Relaxed surfaces of TaFeP (Pnma)

Miller indices refer to the conventional cell with roughly a = 6.0 Å, b = 3.5 Å, c = 6.9 Å. A slab's termination, or an adsorbate's site, needn't be the most stable one. Unless it was free, the lattice is the bulk crystal's, which may come from another functional.

A (210) slab with N added as an adsorbate (Fe16NP16Ta16), relaxed in RPBE with the first 28 atoms held:
49
Lattice="6.977 0 0 0 9.4772 0 0 0 23.3394" pbc="T T F"
P 6.106 2.362 6.178
P 4.36 7.101 6.178
Ta 4.798 4.597 6.6
Ta 5.668 9.335 6.6
Fe 3.937 1.904 6.911
Fe 6.529 6.642 6.911
Fe 0.387 4.111 7.05
Fe 3.101 8.849 7.05
Ta 1.288 1.433 7.44
P 2.596 3.635 7.387
Ta 2.2 6.171 7.44
P 0.893 8.374 7.387
P 4.295 0.429 8.61
P 6.171 5.168 8.61
Ta 5.746 2.572 8.786
Ta 4.719 7.311 8.786
Fe 3.927 4.609 9.142
Fe 6.539 9.347 9.142
Fe 3.035 2.123 9.338
Fe 0.453 6.862 9.338
Ta 1.26 4.107 9.688
Ta 2.229 8.846 9.688
P 0.833 1.557 9.969
P 2.656 6.296 9.969
P 4.321 3.182 10.871
P 6.144 7.92 10.871
Ta 4.748 0.631 11.151
Ta 5.717 5.37 11.151
Fe 6.518 2.628 11.541
Fe 3.941 7.346 11.511
Fe 0.432 0.143 11.688
Fe 3.05 4.852 11.713
Ta 2.256 2.158 12.047
Ta 1.234 6.924 12.046
P 0.813 4.324 12.221
P 2.681 9.062 12.219
P 6.096 1.1 13.412
P 4.378 5.911 13.405
Ta 5.715 8.057 13.409
Ta 4.744 3.338 13.503
Fe 3.893 0.632 13.768
Fe 6.606 5.349 13.888
Fe 3.038 7.612 13.931
Fe 0.406 2.896 14.018
Ta 1.312 0.147 14.233
Ta 2.248 4.914 14.195
P 2.6 2.371 14.66
P 0.897 7.131 14.662
N 6.116 3.883 14.859

A (210) slab with N added as an adsorbate (Fe16NP16Ta16), relaxed in RPBE with the first 28 atoms held:
49
Lattice="6.977 0 0 0 9.4772 0 0 0 23.3394" pbc="T T F"
P 6.106 2.362 6.178
P 4.36 7.101 6.178
Ta 4.798 4.597 6.6
Ta 5.668 9.335 6.6
Fe 3.937 1.904 6.911
Fe 6.529 6.642 6.911
Fe 0.387 4.111 7.05
Fe 3.101 8.849 7.05
Ta 1.288 1.433 7.44
P 2.596 3.635 7.387
Ta 2.2 6.171 7.44
P 0.893 8.374 7.387
P 4.295 0.429 8.61
P 6.171 5.168 8.61
Ta 5.746 2.572 8.786
Ta 4.719 7.311 8.786
Fe 3.927 4.609 9.142
Fe 6.539 9.347 9.142
Fe 3.035 2.123 9.338
Fe 0.453 6.862 9.338
Ta 1.26 4.107 9.688
Ta 2.229 8.846 9.688
P 0.833 1.557 9.969
P 2.656 6.296 9.969
P 4.321 3.182 10.871
P 6.144 7.92 10.871
Ta 4.748 0.631 11.151
Ta 5.717 5.37 11.151
Fe 6.528 2.647 11.524
Fe 3.937 7.351 11.507
Fe 0.428 0.144 11.691
Fe 3.048 4.875 11.686
Ta 2.255 2.178 12.066
Ta 1.228 6.902 12.081
P 0.841 4.336 12.235
P 2.676 9.055 12.22
P 6.083 1.111 13.424
Ta 4.697 3.299 13.37
P 4.37 5.846 13.437
Ta 5.686 8.055 13.401
Fe 3.907 0.601 13.767
Fe 6.595 5.325 13.918
Fe 3.026 7.566 13.935
Fe 0.4 2.887 14
Ta 1.319 0.19 14.224
Ta 2.168 4.895 14.353
P 2.676 2.322 14.677
P 0.853 7.224 14.657
N 0.414 4.246 15.17
